Relaxed structures from a DFT study of one Pb atom on free-standing pristine monolayer InSe

They can include metastable forms and reference structures, such as a clean host or a free molecule. Learned potentials proposed many of the starting structures, and made any amorphous part.

A slab (In32PbSe32), relaxed in r2SCAN+rVV10:
65
Lattice="16.0297 0 0 -8.0149 13.8821 0 0 0 19" pbc="T T F"
Se 12.002 4.728 5.847
Se 9.893 1.113 5.866
Se -3.98 11.537 5.889
Se 5.93 1.152 5.985
Se 13.93 1.209 6.039
Se 3.989 4.663 6.028
Se 7.981 4.655 6.014
Se -1.999 8.095 6.013
Se 5.99 8.132 6.047
Se 9.99 8.126 6.006
Se -0.024 11.558 6.028
Se 7.916 11.587 6.04
Se 1.877 1.236 6.115
Se -0.008 4.577 6.146
Se 2.007 8.108 6.067
Se 3.997 11.626 6.084
In -6 12.694 7.092
In 7.98 2.3 7.218
In 11.816 2.425 7.19
In 10.04 5.785 7.242
In 3.966 2.342 7.265
In -2.071 5.773 7.27
In 1.997 5.798 7.344
In 5.996 5.816 7.307
In -4.014 9.263 7.25
In -0.017 9.256 7.312
In 4 9.313 7.329
In 8.006 9.278 7.304
In -2.044 12.717 7.253
In 1.96 12.774 7.296
In 5.975 12.815 7.443
In -0.195 2.279 7.456
In -5.911 12.625 9.837
In 12.022 2.054 9.952
In 8.02 2.315 10.005
In 4.187 2.401 10.038
In 10.106 5.67 10.035
In -3.986 9.211 10.048
In -2.039 12.712 10.049
In -2.031 5.713 10.058
In 2.035 5.81 10.122
In 6.027 5.841 10.096
In -0.005 9.221 10.094
In 8.082 9.171 10.095
In 4.046 9.369 10.111
In 1.899 12.745 10.097
In 5.531 13.469 10.159
In -0.122 2.266 10.291
Se 7.945 11.677 11.022
Se 2.137 1.09 11.171
Se 6.047 1.138 11.346
Se 12.07 4.409 11.284
Se 8.032 4.624 11.3
Se -2.016 8.036 11.342
Se 10.084 8.005 11.343
Se -4.041 11.536 11.337
Se 9.924 1.175 11.357
Se 4.046 4.645 11.401
Se 0.013 4.663 11.39
Se 2.042 8.142 11.372
Se 6.031 8.15 11.395
Se -0.083 11.538 11.36
Se 3.951 11.683 11.381
Se 14.67 0.953 12.246
Pb -7.242 13.347 13.153

A slab (In32PbSe32), relaxed in r2SCAN+rVV10:
65
Lattice="16.0297 0 0 -8.0149 13.8821 0 0 0 19" pbc="T T F"
Se 5.961 8.042 5.842
Se 10.126 8.042 5.842
Se 0.029 4.677 5.868
Se 6.042 1.137 6.022
Se 10.045 1.137 6.022
Se 4.013 4.588 5.975
Se 8.044 4.598 5.992
Se 12.075 4.587 5.975
Se -1.961 8.104 5.989
Se 2.019 8.105 5.989
Se 8.044 11.478 5.97
Se 2.057 1.05 6.06
Se 14.031 1.049 6.062
Se -4.022 11.571 6.097
Se 0.029 11.582 6.052
Se 4.079 11.571 6.098
In 0.029 2.35 7.072
In -1.961 5.778 7.227
In 2.018 5.778 7.226
In 6.023 5.8 7.209
In 10.064 5.8 7.209
In 8.044 9.059 7.193
In 4.035 2.296 7.271
In 8.044 2.303 7.292
In 12.052 2.296 7.272
In -4.007 9.202 7.257
In 0.029 9.249 7.287
In 4.064 9.202 7.257
In -1.994 12.718 7.322
In 2.05 12.718 7.322
In -6.094 12.612 7.396
In 6.152 12.611 7.397
In 0.029 2.447 9.814
In -1.972 5.805 10.024
In 2.032 5.806 10.023
In 6.078 5.887 9.999
In 10.011 5.887 9.999
In -3.993 9.218 10.049
In 4.053 9.219 10.048
In 8.046 9.578 9.956
In 8.044 2.32 10.081
In 4.132 2.43 10.053
In 11.956 2.431 10.053
In 0.03 9.277 10.07
In -2.02 12.738 10.102
In 2.078 12.738 10.102
In -6.267 12.317 10.217
In 6.324 12.326 10.219
Se 2.005 1.153 11.069
Se 14.084 1.157 11.074
Se 0.03 4.616 11.307
Se 4.065 4.72 11.318
Se 8.045 4.667 11.284
Se 12.024 4.721 11.319
Se -1.969 8.091 11.33
Se 2.029 8.091 11.33
Se 6.126 8.178 11.273
Se 9.964 8.177 11.274
Se 0.029 11.593 11.349
Se 6.03 1.181 11.382
Se 10.058 1.182 11.383
Se -4.007 11.519 11.361
Se 4.066 11.52 11.361
Se 8.043 12.295 12.305
Pb 0.033 1.034 13.158

A slab (In32PbSe32), relaxed in r2SCAN+rVV10:
65
Lattice="16.0297 0 0 -8.0149 13.8821 0 0 0 19" pbc="T T F"
Se 2.118 1.117 5.985
Se -0.007 4.711 6.037
Se 3.931 11.532 6.037
Se 8.106 11.489 5.985
Se 6.113 1.142 6.129
Se 4.018 4.627 6.14
Se 10.082 8.017 6.129
Se 1.988 8.106 6.102
Se 6.016 8.088 6.141
Se 8.061 4.6 6.16
Se -1.999 8.056 6.204
Se -3.961 11.541 6.173
Se 0.038 11.584 6.204
Se 10.218 1.209 6.528
Se 12.076 4.428 6.528
Se 14.079 1.126 6.565
In 0.251 2.418 7.302
In 6.046 12.456 7.301
In -6.012 12.725 7.34
In 4.067 2.28 7.355
In 1.994 5.801 7.384
In 6.04 5.766 7.406
In 0.013 9.247 7.438
In 8.073 9.219 7.355
In 3.987 9.253 7.384
In 8.036 2.326 7.503
In -1.928 5.766 7.53
In 10.018 5.759 7.503
In -4.003 9.225 7.452
In -1.976 12.736 7.452
In 2.056 12.668 7.53
In 12.168 2.229 8.061
In 0.39 2.7 10.038
In 5.871 12.191 10.037
In 4.036 2.301 10.145
In 8.039 9.235 10.145
In -6.058 12.752 10.133
In 1.996 5.85 10.18
In 6.016 5.781 10.188
In 3.946 9.227 10.18
In -4.039 9.255 10.236
In -0.018 9.265 10.226
In -2.02 12.751 10.236
In 7.906 2.342 10.27
In -1.975 5.809 10.319
In 9.939 5.864 10.27
In 1.997 12.688 10.32
Pb 14.479 0.893 10.893
In 11.828 2.426 10.949
Se 3.989 4.625 11.412
Se 6.004 8.114 11.412
Se -4.068 11.603 11.438
Se 2.05 1.17 11.45
Se 5.937 1.162 11.541
Se 1.982 8.109 11.51
Se -2.019 8.152 11.531
Se 9.976 8.159 11.541
Se 8.026 11.521 11.45
Se -0.055 11.553 11.531
Se 0.07 4.748 11.618
Se 7.97 4.653 11.553
Se 3.937 11.446 11.618
Se 9.727 1.078 11.666
Se 11.945 4.918 11.665
Se 13.21 1.628 13.015

A slab (In32PbSe32), relaxed in r2SCAN+rVV10:
65
Lattice="16.0297 0 0 -8.0149 13.8821 0 0 0 19" pbc="T T F"
Se 6.089 1.131 6.096
Se 4.055 4.699 6.131
Se 2.055 1.169 6.161
Se 0.004 4.621 6.191
Se 8.059 4.682 6.178
Se -2.002 8.076 6.247
Se 2.003 8.101 6.195
Se 6.059 8.159 6.218
Se -3.99 11.557 6.208
Se 0.021 11.558 6.225
Se 10.106 1.166 6.326
Se 14.062 1.202 6.327
Se 12.028 4.596 6.346
Se 10.007 8.14 6.296
Se 4.034 11.603 6.34
Se 7.963 11.664 6.348
In 4.1 2.35 7.328
In 8.022 2.353 7.42
In 2.016 5.769 7.447
In -1.957 5.767 7.538
In 6.048 5.825 7.456
In 0.011 9.244 7.504
In 4.008 9.226 7.491
In -3.978 9.266 7.528
In -1.985 12.743 7.466
In -5.957 12.771 7.48
In 0.112 2.347 7.566
In 10.019 5.808 7.55
In 8.011 9.33 7.55
In 1.981 12.717 7.569
In 12.09 2.304 7.668
In 5.977 12.829 7.659
In 4.229 2.398 10.092
In 7.968 2.364 10.186
In 1.983 5.682 10.233
In 6.058 5.845 10.247
In -1.963 5.712 10.322
In 10.016 5.812 10.336
In 3.941 9.126 10.257
In -3.981 9.24 10.311
In -0.011 9.203 10.293
In 7.989 9.316 10.349
In -2.003 12.734 10.263
In 1.924 12.683 10.349
In -5.908 12.779 10.255
In -0.012 2.057 10.352
In 11.96 2.265 10.482
In 5.772 12.811 10.462
Se 2.376 1.21 11.449
Se 6.059 1.175 11.509
Se 0.032 4.501 11.539
Se 4.069 4.64 11.476
Se 1.96 7.973 11.544
Se 9.811 1.152 11.552
Se 8.002 4.637 11.551
Se 12.02 4.65 11.627
Se -2.001 8.04 11.58
Se 6.007 8.127 11.59
Se 10.003 8.155 11.599
Se 3.856 11.361 11.581
Se -0.075 11.509 11.585
Se -3.985 11.555 11.568
Se 8.005 11.775 11.592
Se 12.933 0.654 12.323
Pb 15.626 0.69 12.904

A slab (In32PbSe32), relaxed in r2SCAN+rVV10:
65
Lattice="16.0297 0 0 -8.0149 13.8821 0 0 0 19" pbc="T T F"
Se 13.63 0.975 6.226
Se -0.047 4.968 6.431
Se 3.923 11.491 6.736
Se 9.854 1.11 6.754
Se 7.958 4.609 6.822
Se 12.011 4.636 6.813
Se -2.054 8.126 6.844
Se 5.976 8.06 6.816
Se 9.986 8.087 6.802
Se -4.005 11.544 6.817
Se -0.062 11.552 6.803
Se 5.876 1.153 6.942
Se 1.976 8.065 6.876
Se 8.042 11.573 6.934
Se 1.928 1.143 6.968
Se 3.941 4.551 6.981
In -0.532 2.574 7.275
In 11.957 2.208 7.887
In 5.909 12.787 7.934
In 1.962 12.684 8.05
In 7.936 2.299 8.112
In 1.885 5.734 8.121
In -1.991 5.8 8.062
In 5.982 5.772 8.138
In 9.974 5.772 8.073
In 3.993 9.243 8.1
In 7.978 9.205 8.104
In -4.064 9.255 8.11
In -0.03 9.264 8.105
In -2.034 12.69 8.147
In -5.937 12.671 8.22
In 3.89 2.262 8.312
Pb -0.007 1.05 9.501
In 12.105 2.267 10.686
In 2.001 12.693 10.843
In 5.913 12.676 10.776
In 8.064 2.3 10.883
In -1.922 5.735 10.877
In 1.955 5.802 10.934
In 6.02 5.771 10.922
In 10.012 5.775 10.856
In -4.027 9.245 10.891
In 8.018 9.205 10.885
In -0.002 9.265 10.886
In 4.033 9.256 10.881
In -1.993 12.683 10.94
In 4.038 2.205 11.111
In -5.945 12.786 11.06
In 0.509 2.582 11.722
Se 14.076 1.151 12.021
Se 12.052 4.554 12.017
Se 10.123 1.151 12.056
Se -2.009 8.067 12.116
Se 2.022 8.13 12.15
Se 7.956 11.568 12.062
Se 6.146 1.108 12.238
Se 3.982 4.634 12.182
Se 8.037 4.61 12.173
Se 6.01 8.086 12.19
Se 10.02 8.063 12.176
Se 3.975 11.547 12.171
Se 0.031 11.553 12.188
Se -3.953 11.491 12.256
Se 0.011 4.973 12.567
Se 2.368 0.97 12.774

A slab (In32PbSe32), relaxed in r2SCAN+rVV10:
65
Lattice="16.0297 0 0 -8.0149 13.8821 0 0 0 19" pbc="T T F"
Se 12.966 1.608 6.016
Pb 15.311 0.461 6.13
Se 9.795 1.155 7.521
Se 7.951 4.662 7.537
Se 11.936 4.784 7.509
Se -1.94 8.049 7.527
Se 0.064 11.531 7.529
Se 5.963 1.144 7.573
Se 4.006 4.597 7.59
Se 2.054 8.066 7.609
Se 6.034 8.131 7.579
Se 10.008 8.147 7.566
Se -3.909 11.513 7.575
Se 8.094 11.549 7.626
Se 2.106 1.122 7.653
Se -0.05 4.33 7.652
Se 4.228 11.764 7.651
In 12.048 2.273 8.354
In -1.997 5.723 8.788
In 1.948 5.683 8.828
In 9.938 5.826 8.827
In -3.944 9.185 8.828
In 0.029 9.233 8.83
In 4.06 9.362 8.826
In -1.914 12.71 8.835
In 2.047 12.749 8.787
In -0.128 1.917 8.935
In 4.064 2.333 8.943
In 7.916 2.368 8.852
In 5.982 5.814 8.857
In 8.023 9.228 8.913
In -5.877 12.659 8.882
In 6.272 13.037 8.938
In 12.156 2.235 11.247
In 8.006 2.346 11.616
In 2.015 5.748 11.616
In -1.953 5.765 11.562
In 6.023 5.787 11.648
In 9.994 5.775 11.596
In -3.952 9.207 11.619
In 0.027 9.239 11.616
In 4.045 9.264 11.611
In -1.934 12.708 11.627
In 2.04 12.694 11.562
In 0.054 2.257 11.702
In 4.053 2.293 11.723
In 8.055 9.249 11.698
In -5.939 12.688 11.675
In 6.084 12.721 11.71
Se 10.139 1.205 12.66
Se 12.042 4.5 12.655
Se 6.077 1.121 12.947
Se 13.976 1.194 12.885
Se 0.013 4.606 12.902
Se 4.022 4.633 12.936
Se 8.023 4.634 12.934
Se -1.958 8.046 12.897
Se 2.043 8.077 12.864
Se 6.025 8.1 12.926
Se 10.076 8.065 12.916
Se -3.922 11.518 12.905
Se 0.066 11.553 12.9
Se 4.032 11.571 12.897
Se 2.064 1.101 12.984
Se 8.093 11.555 12.98
